Relaxed structures: GaZr on amorphous Al2O3

The learned potential PET-MAD made the oxide and the electrode by melting and quenching. DFT then relaxed the atoms toward forces of 0.1 eV/Å.

A periodic stack of oxide and electrode (Al58Ga29O87Zr28), relaxed in r2SCAN:
202
Lattice="10.5 0 0 0 10.5 0 0 0 26.23" pbc="T T T"
O 7.725 8.318 0.1
Al 10.133 3.241 0.445
O 7.137 5.588 0.639
O 2.078 5.918 0.612
Al 0.427 6.289 0.738
O 1.429 3.111 1.085
O 4.478 1.597 1.184
O 9.281 1.806 1.201
O 4.296 4.516 1.172
O 6.704 3.09 1.273
O 6.861 0.103 1.403
O 10.059 4.841 1.354
O 2.61 9.454 1.406
Al 5.08 10.304 1.547
Al 10.133 0.258 1.597
Al 7.593 1.646 1.709
Al 7.427 8.904 1.786
Al 5.055 3.076 1.933
Al 3.002 5.46 1.984
O 0.41 7.563 2.02
O 5.657 8.556 2.058
O 1.043 0.933 2.317
Al 7.117 5.796 2.405
O 9.122 9.505 2.39
Al 1.966 8.226 2.496
O 7.932 7.354 2.666
Al 1.547 2.765 2.838
O 3.251 7.077 2.756
Al 2.559 0.228 2.963
Al 9.71 4.6 3.074
O 7.985 4.45 3.172
Al 9.555 7.783 3.237
O 4.335 10.415 3.222
O 2.329 4.501 3.334
O 5.62 5.95 3.329
Al 4.881 7.559 3.307
O 7.587 1.709 3.429
O 5.449 3.292 3.619
O 10.496 3.154 3.666
O 2.728 1.832 3.766
O 9.914 6.072 3.892
O 1.704 9.368 3.855
Al 7.237 3.276 4.293
Al 4.981 4.632 4.726
O 9.808 0.465 4.934
Al 8.047 0.839 4.903
O 4.866 8.402 4.886
Al 4.986 10.191 4.89
O 9.97 8.203 4.965
Al 10.216 2.226 5.208
Al 2.467 4.957 5.169
Al 0.483 9.624 5.213
O 6.619 0.027 5.311
O 3.925 6.008 5.296
Al 2.898 2.029 5.536
O 8.479 2.542 5.508
O 6.564 4.458 5.483
O 3.626 3.636 5.586
Al 10.188 6.487 5.587
O 1.192 5.767 5.911
O 3.708 0.431 5.968
O 1.235 2.323 5.972
Al 4.524 7.349 6.286
O 8.925 5.946 6.689
O 1.231 9.72 6.726
Al 7.229 5.413 6.76
O 6.018 6.727 7.005
Al 2.819 9.955 7.337
O 3.555 8.278 7.443
Ga 0.25 2.868 8.705
Ga 2.455 1.774 8.813
Ga 6.774 3.793 8.834
Zr 9.088 5.462 8.898
Ga 1.434 5.189 9.064
Zr 6.12 6.409 9.109
Zr 3.277 7.427 9.494
Zr 8.449 8.545 9.618
Zr 3.963 4.025 9.747
Ga 8.582 2.159 9.879
Ga 5.74 8.883 10.097
Zr 0.314 0.293 10.352
Ga 0.244 7.26 10.434
Ga 5.747 2.107 10.526
Zr 3.729 0.243 10.626
Ga 10.178 4.104 11.124
Ga 1.857 2.575 11.307
Zr 7.358 0.117 11.554
Zr 7.291 4.282 11.563
Ga 1.869 8.594 11.637
Ga 4.814 5.722 11.671
Ga 7.302 7.279 11.743
Zr 2.002 5.471 12.134
Zr 4.406 8.303 12.584
Zr 9.682 9.136 12.729
Zr 9.697 1.998 12.902
Zr 4.148 3.156 12.879
Zr 9.493 5.923 13.009
Zr 2.078 0.338 13.081
Ga 6.753 2.231 13.221
Ga 4.928 0.439 13.484
Ga 7.005 8.781 13.853
Ga 1.712 2.975 14.207
Zr 6.476 6.088 14.242
Ga 3.696 5.77 14.387
Zr 1.516 8.021 14.546
Ga 8.217 3.75 14.555
Ga 1.047 5.266 14.936
Ga 0.154 0.105 15.132
Zr 7.725 0.55 15.11
Ga 9.042 7.512 15.271
Zr 4.659 8.563 15.363
Zr 3.106 1.096 15.685
Zr 5.508 3.204 15.658
Zr 10.259 2.886 16.282
Ga 5.037 5.878 16.677
Ga 2.423 6.669 16.82
Zr 2.711 3.831 17.01
Zr 7.019 8.333 17.033
Ga 5.461 0.419 17.09
Zr 7.793 5.238 17.103
Ga 7.625 2.468 17.208
Ga 0.062 5.527 17.302
Ga 9.099 0.356 17.456
Ga 1.068 0.757 17.625
Zr 2.946 9.224 17.619
Zr 10.253 8.404 17.674
O 2.817 3.963 19.166
Al 3.013 5.782 19.196
O 7.54 5.23 19.268
O 3.882 8.757 19.334
O 6.692 7.871 19.502
Al 9.142 4.345 19.558
Al 5.535 9.412 19.613
O 9.864 8.291 19.819
O 7.116 10.296 19.837
O 4.511 6.198 20.053
Al 6.269 6.172 20.051
Al 8.167 8.83 20.072
O 8.441 2.709 20.175
O 0.251 3.559 20.157
O 2.004 6.923 20.206
Al 1.977 3.005 20.421
O 0.984 1.265 20.477
Al 7.434 1.327 20.639
O 9.828 5.669 20.84
Al 0.324 7.133 20.767
Al 9.946 2.009 20.934
Al 3.517 7.981 20.92
O 5.048 9.259 21.364
O 8.924 0.588 21.469
O 6.036 1.753 21.508
O 3.055 1.871 21.476
O 2.4 9.27 21.649
Al 1.937 0.477 21.69
O 2.033 4.407 21.779
Al 0.249 4.513 21.88
O 6.56 5.926 21.903
O 7.992 8.511 21.855
Al 4.569 2.159 22.269
O 3.592 6.971 22.426
O 10.292 2.871 22.463
O 4.731 3.943 22.482
Al 3.377 5.181 22.583
O 0.482 7.463 22.573
Al 6.917 7.446 22.784
Al 8.659 9.995 22.868
Al 6.385 4.452 23.004
Al 5.416 9.923 22.954
Al 1.553 8.779 23.133
O 0.992 0.018 23.219
O 7.716 3.27 23.2
O 7.021 0.003 23.355
O 10.074 5.116 23.495
O 4.523 0.891 23.59
O 5.561 8.25 23.661
Al 9.703 6.838 23.838
Al 7.439 1.619 23.939
Al 9.479 3.439 23.924
O 9.411 8.821 23.969
O 9.114 1.063 24.131
O 7.811 6.714 24.145
Al 4.016 7.291 24.216
O 3.304 5.538 24.306
O 2.661 8.549 24.562
Al 0.287 0.762 24.736
O 5.982 4.615 24.762
O 0.462 2.636 25.081
O 6.426 2.062 25.26
O 3.703 3.004 25.278
Al 4.762 1.454 25.442
O 2.036 0.75 25.521
O 8.775 3.681 25.563
Al 4.325 4.878 25.572
O 10.183 7.098 25.596
O 4.978 6.762 25.666
Al 6.774 6.885 25.688
Al 9.331 8.685 25.698
Al 2.133 2.491 25.834
Al 2.889 9.75 25.908
Al 7.085 3.904 25.983
O 4.591 10.174 25.976
O 10.278 10.102 26.158

A periodic stack of oxide and electrode (Al58Ga29O87Zr28), relaxed in r2SCAN:
202
Lattice="10.5 0 0 0 10.5 0 0 0 26.6667" pbc="T T T"
O 6.069 3.478 0.14
O 8.889 4.685 0.201
O 2.588 8.016 0.226
Al 0.197 0.7 0.304
O 3.906 1.291 0.377
Al 5.664 1.766 0.418
O 3.384 4.243 0.376
O 6.095 5.961 0.429
Al 3.377 9.887 0.465
Al 2.816 6.094 0.57
Al 2.759 2.609 0.723
O 1.522 10.092 0.765
O 1.003 6.295 0.898
Al 7.204 4.667 0.999
Al 1.064 8.261 1.149
Al 5.541 7.565 1.174
Al 9.995 5.485 1.353
O 9.725 8.426 1.396
O 4.875 9.382 1.4
O 9.977 1.337 1.766
O 4.007 6.702 1.844
O 6.038 1.451 2.131
O 8.607 6.271 2.167
O 2.199 2.585 2.425
O 0.1 4.292 2.513
O 7.912 9.892 2.536
O 6.491 7.804 2.641
Al 6.112 10.164 2.555
Al 0.399 2.556 2.683
O 7.167 4.156 2.708
Al 8.342 8.12 2.695
O 1.759 8.14 2.829
Al 9.107 0.57 3.337
Al 3.041 6.888 3.313
Al 6.449 2.694 3.519
O 2.492 5.232 3.519
Al 7.94 5.616 3.725
Al 2.942 3.526 3.846
O 7.758 1.54 4.09
O 10.301 1.775 4.108
O 5.527 9.713 4.141
O 4.596 2.915 4.193
Al 0.62 5.034 4.163
Al 0.67 8.441 4.175
O 9.977 9.72 4.293
O 8.408 7.451 4.362
Al 5.782 7.803 4.36
O 6.281 6.016 4.524
O 9.316 4.907 4.636
O 0.705 6.737 4.719
O 3.939 7.584 4.686
O 1.433 3.554 4.924
O 6.781 3.399 5.401
Al 0.352 2.335 5.673
O 1.399 8.872 5.726
Al 7.867 1.889 5.871
Al 5.596 10.029 5.883
Al 5.005 2.668 6.039
Al 6.333 5.048 5.989
O 6.479 8.412 6.007
Al 8.076 7.593 6.125
Al 3.07 8.336 6.116
O 6.138 1.159 6.28
Al 10.287 9.997 6.28
O 1.024 0.876 6.364
O 9.331 2.958 6.394
Al 9.217 4.736 6.431
O 3.901 9.849 6.447
Al 0.692 7.042 6.544
O 8.699 0.388 6.584
O 4.863 4.44 6.668
O 7.787 5.844 6.669
O 3.53 2.14 6.773
O 9.665 8.207 6.795
O 0.071 5.533 7.068
Al 2.696 0.68 7.166
O 2.411 7.079 7.176
Zr 7.852 0.456 8.626
Zr 4.329 4.385 8.673
Ga 1.878 9.918 9.14
Ga 6.934 3.138 9.151
Zr 2.407 7.173 9.33
Zr 9.722 8.371 9.304
Ga 10.207 0.549 9.84
Ga 1.324 4.514 9.777
Ga 6.766 8.739 9.823
Ga 5.203 6.713 10.055
Zr 2.133 1.951 10.394
Ga 4.814 2.338 10.447
Zr 9.462 3.221 10.659
Zr 4.297 9.969 10.934
Ga 7.086 1.695 11.309
Ga 8.191 6.949 11.284
Zr 3.558 4.848 11.433
Zr 6.651 4.606 11.748
Zr 0.414 6.249 11.721
Zr 1.142 9.335 11.698
Zr 8.493 9.73 12.018
Ga 3.138 7.52 12.091
Ga 0.023 1.259 12.328
Zr 5.857 7.8 12.628
Ga 5.834 0.191 13.104
Ga 2.568 0.906 13.059
Zr 1.429 3.468 13.185
Ga 9.149 4.555 13.163
Zr 4.677 2.911 13.436
Zr 8.309 1.96 13.821
Ga 0.887 7.882 13.986
Ga 6.083 5.463 14.414
Zr 3.164 5.819 14.383
Zr 8.517 7.13 14.379
Zr 3.312 9.22 14.433
Ga 0.375 5.485 14.89
Zr 10.489 10.411 14.87
Ga 5.373 7.701 15.338
Zr 7.189 9.752 15.293
Ga 6.194 1.95 15.5
Ga 0.029 2.778 15.554
Zr 8.15 4.292 15.847
Zr 3.33 1.696 15.896
Ga 4.857 4.208 16.395
Zr 1.396 7.486 16.619
Ga 9.247 8.704 16.788
Ga 1.865 10.062 16.948
Zr 8.535 1.327 16.999
Zr 1.769 4.577 17.201
Ga 3.95 6.456 17.162
Ga 9.654 6.129 17.395
Ga 1.153 1.834 17.51
Zr 6.902 6.701 17.502
Zr 4.266 9.14 17.631
Ga 5.706 0.874 17.653
Ga 6.793 3.223 18.096
Ga 7.106 9.402 18.171
O 0.232 2.033 19.229
O 1.541 4.659 19.576
O 6.631 6.279 19.634
O 3.703 8.619 19.618
Al 4.929 7.283 19.677
O 6.222 3.262 19.969
Al 0.258 6.135 20.045
O 4.245 5.63 20.157
Al 10.316 0.761 20.344
Al 2.175 8.833 20.369
O 0.704 9.747 20.372
Al 0.529 3.288 20.546
Al 5.835 4.865 20.595
O 9.339 7.189 20.583
Al 3.003 4.489 20.746
O 1.593 7.189 20.889
O 8.934 10.457 20.959
Al 7.401 7.088 21.116
O 2.173 2.89 21.218
O 5.556 7.934 21.274
Al 9.571 8.838 21.297
O 6.764 0.752 21.402
O 10.354 4.793 21.353
Al 5.742 2.196 21.47
O 9.954 2.136 21.561
O 4.738 3.817 21.822
O 6.867 5.568 21.948
O 4.384 1.225 22.048
Al 8.322 1.512 22.036
O 2.826 9.411 22.015
O 7.971 8.409 22.148
O 2.749 5.17 22.417
Al 2.934 1.93 22.481
Al 2.149 6.769 22.528
Al 4.492 8.699 22.458
Al 7.096 9.884 22.459
O 7.183 2.868 22.582
O 10.495 9.072 22.827
Al 10.229 4.987 23.085
Al 1.549 9.854 23.18
Al 7.02 4.462 23.283
Al 4.038 4.384 23.35
O 0.626 6.478 23.439
O 3.566 7.475 23.399
O 8.162 0.411 23.526
O 1.627 1.087 23.477
O 5.766 9.391 23.554
O 8.627 4.858 23.947
O 3.076 3.036 23.985
Al 0.057 7.959 24.211
O 5.5 4.635 24.346
O 0.362 3.857 24.367
Al 1.493 2.525 24.61
O 1.639 8.745 24.586
Al 3.171 7.9 25.148
Al 8.184 0.876 25.199
Al 9.302 3.94 25.323
Al 5.865 9.579 25.346
O 9.465 7.615 25.433
O 8.906 2.338 25.548
O 4.137 9.378 25.546
O 3.743 6.231 25.679
O 6.489 0.705 25.854
Al 4.977 4.88 26.12
O 9.342 10.334 26.113
O 1.324 2.082 26.335
O 6.906 8.57 26.436
Al 8.725 8.686 26.53

A periodic stack of oxide and electrode (Al58Ga29O87Zr28), relaxed in r2SCAN:
202
Lattice="10.5 0 0 0 10.5 0 0 0 27.0614" pbc="T T T"
O 0.062 7.627 0.039
O 5.13 2.695 0.122
O 4.458 5.685 0.07
O 6.399 0.071 0.183
Al 1.391 3.546 0.226
O 7.283 4.344 0.184
Al 6.194 8.87 0.376
O 0.893 1.822 0.54
Al 5.608 4.396 0.546
O 7.87 8.277 0.797
Al 2.878 5.629 0.892
Al 6.229 1.534 1.03
O 10.287 4.156 1.11
Al 8.526 3.686 1.167
O 0.838 9.779 1.191
O 4.889 8.482 1.416
O 2.763 3.908 1.463
O 7.975 1.972 1.556
Al 0.707 8.105 1.822
Al 1.331 0.797 1.933
O 1.969 6.774 1.883
O 5.435 4.334 2.366
O 9.733 7.104 2.427
O 5.269 1.671 2.537
Al 10.098 5.338 2.513
Al 3.874 3.024 2.597
Al 8.151 7.931 2.554
O 2.832 1.278 2.673
O 8.416 4.704 2.654
Al 8.653 0.902 2.849
O 6.649 6.989 2.888
O 10.437 0.996 3.032
Al 5.053 7.886 3.004
O 8.142 9.66 3.139
Al 6.787 5.218 3.184
Al 4.269 0.521 3.437
O 0.942 5.188 3.681
Al 2.094 6.722 3.727
O 3.945 6.678 3.665
O 1.216 8.308 3.73
O 4.866 9.428 3.963
O 3.241 3.544 4.235
O 8.371 1.535 4.437
Al 0.017 1.076 4.831
Al 1.608 3.984 4.84
O 7.112 5.128 4.898
O 4.216 1.249 5.017
O 8.27 7.711 4.967
Al 8.209 9.435 4.971
O 0.325 2.769 5.151
O 1.603 0.147 5.367
Al 0.75 9.004 5.358
O 9.778 10.037 5.373
O 2.368 6.4 5.502
Al 4.133 6.388 5.488
Al 4.285 2.974 5.673
Al 8.251 6.211 5.843
Al 5.309 9.339 5.77
O 6.887 10.294 5.844
Al 7.423 1.615 5.893
O 5.266 7.617 5.876
O 6.095 2.782 6.09
O 4.626 4.792 6.095
O 9.764 5.348 6.147
Al 2.996 0.724 6.281
Al 6.332 4.529 6.37
O 1.439 4.391 6.601
O 0.522 7.84 6.584
Al 10.125 3.593 6.684
Al 0.927 6.169 6.661
O 3.131 2.385 6.894
O 4.131 10.016 6.899
O 8.663 2.377 6.959
O 7.34 5.614 7.311
Zr 1.892 3.102 8.448
Zr 9.406 1.965 8.937
Ga 1.263 0.346 9.008
Zr 4.166 9.926 9.003
Ga 5.303 7.452 9.229
Zr 7.714 5.875 9.373
Ga 10.155 4.573 9.51
Ga 2.367 5.588 9.647
Ga 2.518 8.016 9.809
Ga 2.999 1.4 10.439
Ga 6.471 3.241 10.511
Ga 9.945 9.96 10.47
Zr 7.375 8.829 10.61
Zr 10.403 7.145 10.779
Ga 8.116 1.196 11.266
Zr 3.76 3.757 11.314
Ga 4.637 8.458 11.543
Zr 5.372 0.638 11.581
Ga 1.036 4.605 11.62
Zr 5.765 5.817 11.554
Zr 0.641 1.832 11.8
Zr 8.814 3.99 11.979
Zr 2.247 9.746 12.096
Ga 8.155 6.975 12.44
Zr 2.593 6.727 12.591
Ga 3.304 1.735 13.28
Zr 10.066 9.013 13.443
Ga 7.287 10.029 13.379
Zr 6.294 2.584 13.628
Ga 10.35 6.039 13.605
Ga 9.088 1.414 13.724
Ga 4.547 4.794 13.857
Ga 7.168 5.237 13.981
Zr 5.621 7.713 14.037
Zr 1.769 3.991 14.174
Zr 1.147 0.934 14.875
Ga 2.38 8.732 14.867
Zr 4.785 10.499 14.929
Zr 9.178 3.719 15.191
Ga 3.377 6.302 15.334
Zr 8.478 7.171 15.593
Zr 3.924 2.689 16.022
Zr 8.254 10.455 15.984
Zr 0.775 6.116 16.31
Ga 0.167 8.924 16.323
Ga 6.792 2.409 16.475
Zr 5.905 5.316 16.487
Ga 6.233 8.409 16.84
Ga 1.152 3.18 16.855
Ga 2.837 0.08 17.031
Ga 8.489 5.273 17.537
Ga 0.293 0.69 17.629
Ga 3.077 5.013 17.596
Zr 3.618 7.916 17.587
Zr 5.458 0.342 17.899
Zr 9.084 2.724 18.049
Ga 8.864 7.676 18.332
O 3.603 8.033 19.761
Al 7.386 4.202 19.902
O 5.315 0.166 20.047
O 8.739 3.048 20.073
O 1.764 5.28 20.313
Al 2.33 6.889 20.336
O 0.885 7.881 20.599
Al 4.144 9.458 20.711
O 6.025 3.117 20.76
O 0.775 2.535 20.936
Al 8.784 7.051 20.928
O 2.578 10.418 20.85
Al 6.253 1.314 21.043
Al 1.019 9.538 21.025
O 10.188 0.165 21.062
O 7.639 5.567 21.104
Al 9.553 1.944 21.191
O 3.179 2.942 21.206
O 7.918 0.977 21.394
Al 2.159 1.515 21.43
Al 1.679 3.994 21.357
Al 4.628 3.73 21.725
O 8.116 8.455 21.701
O 4.89 5.477 21.826
Al 8.725 10.007 21.936
O 2.66 6.943 22.173
O 4.649 8.873 22.325
O 9.867 6.556 22.388
Al 6.554 5.452 22.485
O 5.517 1.071 22.61
Al 0.996 7.363 22.639
O 9.589 2.708 22.847
Al 4.311 7.003 22.837
O 1.01 9.117 22.779
O 1.58 1.248 23.099
O 6.86 3.903 23.301
O 1.666 4.043 23.262
O 6.177 6.874 23.441
O 4.413 3.442 23.522
O 9.306 10.367 23.595
Al 0.631 2.636 23.766
Al 5.066 10.119 23.773
Al 5.798 2.314 23.916
Al 0.594 10.431 23.857
Al 8.389 3.343 23.986
Al 9.594 6.271 24.141
O 6.802 9.687 24.321
Al 3.114 4.298 24.385
O 0.755 6.852 24.42
O 3.793 6.026 24.453
Al 6.932 7.943 24.574
O 7.488 1.935 24.686
O 9.248 4.679 24.657
O 4.08 8.981 24.811
Al 8.137 0.289 24.872
O 4.804 1.154 24.871
O 8.599 7.539 25.044
O 0.062 1.691 25.128
O 1.242 9.885 25.417
O 2.709 3.137 25.759
Al 4.321 7.075 25.833
Al 2.878 9.486 26.006
Al 1.262 6.886 26.073
O 5.973 7.72 26.051
Al 3.875 1.796 26.199
O 9.166 10.171 26.258
Al 0.317 0.518 26.485
O 2.763 7.726 26.495
Al 9.09 8.394 26.587
O 1.672 5.278 26.657
O 3.194 0.401 26.942

A periodic stack of oxide and electrode (Al58Ga29O87Zr28), relaxed in r2SCAN:
202
Lattice="10.5 0 0 0 10.5 0 0 0 27.1432" pbc="T T T"
Al 3.546 1.523 0.225
O 4.452 3.052 0.199
Al 9.108 5.615 0.474
Al 1.905 5.835 0.485
O 5.485 7.805 0.462
O 4.886 0.231 0.553
O 8.556 3.899 0.703
Al 4.229 9.094 0.679
Al 6.058 3.498 0.77
Al 9.553 9.934 0.752
Al 6.588 0.323 0.962
O 6.974 2.017 1.021
O 0.24 5.425 1.028
O 9.691 1.138 1.073
O 7.975 6.699 1.06
O 2.163 7.407 1.324
O 0.891 9.697 1.318
Al 1.042 1.12 1.608
Al 6.401 6.721 1.649
O 5.596 5.054 1.715
Al 8.742 2.456 1.792
O 2.851 1.635 2.082
O 2.401 4.843 2.089
O 9.154 9.037 2.188
O 3.808 9.233 2.404
O 0.177 2.861 2.514
Al 0.676 4.573 2.546
O 6.582 10.032 2.606
Al 4.039 5.06 2.677
Al 2.769 7.88 2.889
O 7.972 2.405 3.335
O 4.063 6.702 3.322
O 6.692 7.446 3.289
Al 7.809 8.884 3.303
Al 0.079 9.317 3.271
O 0.653 0.486 3.382
Al 4.992 9.997 3.533
Al 3.503 2.304 3.579
O 4.937 1.246 3.862
O 10.37 5.149 3.927
O 4.312 3.899 3.966
O 1.413 8.278 3.979
Al 0.485 2.05 4.11
Al 6.703 1.742 4.301
Al 5.337 7.272 4.485
O 9.119 8.882 4.529
O 2.057 2.809 4.567
O 4.911 8.883 4.833
O 7.362 0.409 5.202
O 2.219 6.003 5.446
O 10.058 1.748 5.501
O 6.323 3.017 5.468
Al 9.912 5.309 5.572
O 5.684 5.953 5.595
Al 1.378 7.488 5.631
Al 5.062 4.249 5.721
Al 2.125 4.289 5.731
Al 8.74 0.743 6.145
O 10.208 6.994 6.059
O 8.297 4.988 6.206
Al 9.058 8.337 6.219
O 0.467 4.082 6.39
Al 7.501 3.463 6.691
O 3.592 3.992 6.675
O 7.569 7.757 6.906
O 9.592 9.882 6.941
Al 6.949 6.078 6.968
O 1.585 8.602 7.013
Al 10.36 2.572 7.146
O 8.541 2.204 7.257
O 6.246 4.359 7.534
O 0.991 1.271 7.638
Al 0.695 9.991 7.837
Ga 3.404 4.442 8.645
Zr 1.806 7.431 8.926
Zr 7.033 7.947 9.136
Ga 0.861 4.838 9.43
Zr 1.683 2.066 9.502
Zr 6.316 4.962 9.553
Ga 4.457 7.047 9.676
Zr 4.208 9.94 9.768
Ga 9.378 3.322 9.868
Ga 9.823 8.399 10.016
Ga 7.018 0.356 10.062
Zr 4.837 2.184 10.347
Ga 1.478 9.816 10.379
Zr 9.713 0.814 11.105
Zr 8.866 5.96 11.214
Zr 3.235 4.658 11.333
Ga 1.016 6.561 11.415
Ga 7.931 8.767 11.671
Zr 7.512 2.872 11.886
Ga 0.652 3.393 11.953
Zr 3.164 8.176 12.038
Zr 2.625 1.051 12.242
Zr 5.99 6.503 12.186
Zr 5.645 10.302 12.52
Zr 0.076 8.926 12.907
Ga 4.902 2.549 13.155
Ga 8.397 0.26 13.504
Ga 3.41 6.007 13.796
Ga 7.917 4.868 13.92
Zr 0.506 5.802 14.011
Zr 7.976 7.633 14.245
Zr 9.844 2.616 14.361
Ga 5.038 8.184 14.357
Ga 1.22 0.572 14.541
Zr 2.303 3.432 14.476
Zr 2.257 8.494 14.923
Zr 7.046 2.307 15.092
Zr 3.935 0.471 15.248
Ga 6.593 10.039 15.273
Zr 5.644 5.614 15.578
Ga 4.597 3.055 15.758
Ga 10.275 7.681 15.891
Zr 9.387 10.302 16.07
Ga 2.596 6.115 16.393
Ga 0.677 4.242 16.614
Zr 8.56 5.28 16.722
Ga 1.081 1.565 16.873
Ga 6.934 7.902 16.863
Ga 8.985 2.425 17.242
Zr 4.295 8.744 17.267
Ga 6.176 3.874 17.667
Ga 7.246 0.038 17.791
Ga 5.3 1.484 17.816
Zr 1.249 9.172 17.843
Zr 3.247 3.658 18.142
Ga 3.053 0.68 18.246
Ga 4.533 6.177 18.214
O 8.784 5.882 18.697
Al 9.554 4.319 19.416
O 0.411 8.283 19.631
Al 9.613 7.021 19.746
O 10.352 2.784 20.048
O 2.353 3.958 19.991
O 0.103 5.582 20.277
Al 4.768 5.213 20.597
O 6.342 6.083 20.716
O 8.406 7.905 20.74
O 8.315 0.624 20.801
Al 1.433 2.648 20.801
O 8.252 3.837 20.751
Al 8.979 2.181 20.986
Al 1.68 5.351 21.108
O 1.623 1.004 21.219
Al 1.033 8.647 21.248
O 3.386 5.976 21.448
Al 8.569 9.567 21.433
O 2.683 9.122 21.565
Al 7.144 4.819 21.671
Al 6.875 7.426 21.776
O 5.58 3.987 21.869
Al 3.013 0.455 22.055
O 1.278 7.023 22.091
O 10.241 9.472 22.143
O 1.307 3.855 22.23
Al 3.377 7.597 22.34
O 5.163 7.85 22.358
O 3.526 2.215 22.529
O 7.221 9.137 22.544
O 9.44 2.232 22.707
O 7.615 6.095 22.905
Al 5.154 2.73 23.105
O 4.184 10.309 23.216
Al 5.618 9.306 23.28
O 6.602 1.838 23.55
Al 2.624 3.627 23.56
Al 10.343 3.45 23.678
O 10.032 5.202 23.703
Al 0.813 6.443 23.749
Al 8.273 1.556 23.912
Al 10.413 9.498 23.909
O 2.259 5.407 24.038
O 10.052 7.715 24.135
O 3.003 7.937 24.107
Al 8.708 6.425 24.329
O 4.258 3.65 24.385
O 8.892 10.388 24.443
O 1.309 2.755 24.494
O 1.392 10.287 24.475
Al 3.475 9.689 24.879
O 8.946 2.814 24.999
O 5.312 9.078 25.041
Al 3.053 6.485 25.243
O 7.582 7.7 25.236
O 4.896 6.232 25.328
Al 1.757 1.297 25.374
O 3.475 0.936 25.558
Al 8.443 9.16 25.709
Al 5.885 7.582 25.793
Al 4.628 4.415 25.93
O 8.807 5.482 25.872
Al 8.132 3.873 26.077
O 1.449 6.933 26.127
O 6.412 4.113 26.268
O 10.079 8.989 26.466
O 3.15 5.189 26.596
O 2.988 9.059 26.58
O 1.665 1.542 27.109
Al 1.344 8.482 27.116
O 7.793 9.981 27.126
